Relaxed structures from a DFT study of the gas-phase protolysis RhCl(CO)2 + (CH3)2NNH2 → Rh(CH3N(CH3)NH)(CO)2 + HCl

They can include metastable forms and fragments. Learned potentials proposed many of the starting structures.

A free molecule (4 C, 7 H, 2 N, 2 O and 1 Rh atoms, singlet), relaxed in ωB97X-D3(BJ):
16
pbc="F F F"
Rh 0.248 -0.421 -1.307
C -1.277 0.707 1.086
H -1.699 -0.169 1.597
H -1.215 1.55 1.796
H -1.928 0.974 0.244
N 0.057 0.372 0.577
C 0.98 -0.047 1.637
H 1.079 0.751 2.393
H 1.96 -0.242 1.187
H 0.597 -0.964 2.107
N 0.653 1.292 -0.312
H -0.043 2.003 -0.533
C -0.338 -2.203 -1.511
O -0.721 -3.276 -1.616
C 0.69 -0.226 -3.12
O 0.957 -0.101 -4.224

The reactants' complex (4 C, 1 Cl, 8 H, 2 N, 2 O and 1 Rh atoms, singlet), relaxed in ωB97X-D3(BJ):
18
pbc="F F F"
Rh 0.02 -0.503 -1.467
C 0.759 -2.103 -0.889
O 1.213 -3.099 -0.557
C -0.128 -1.15 -3.208
O -0.236 -1.513 -4.28
Cl -0.919 1.484 -2.276
C -1.32 0.592 0.958
H -1.811 -0.389 1.024
H -1.337 1.08 1.95
H -1.846 1.211 0.222
N 0.08 0.409 0.513
C 0.822 -0.368 1.523
H 1.852 -0.512 1.177
H 0.331 -1.338 1.678
H 0.838 0.181 2.481
N 0.766 1.664 0.387
H 0.382 2.121 -0.438
H 0.535 2.233 1.202
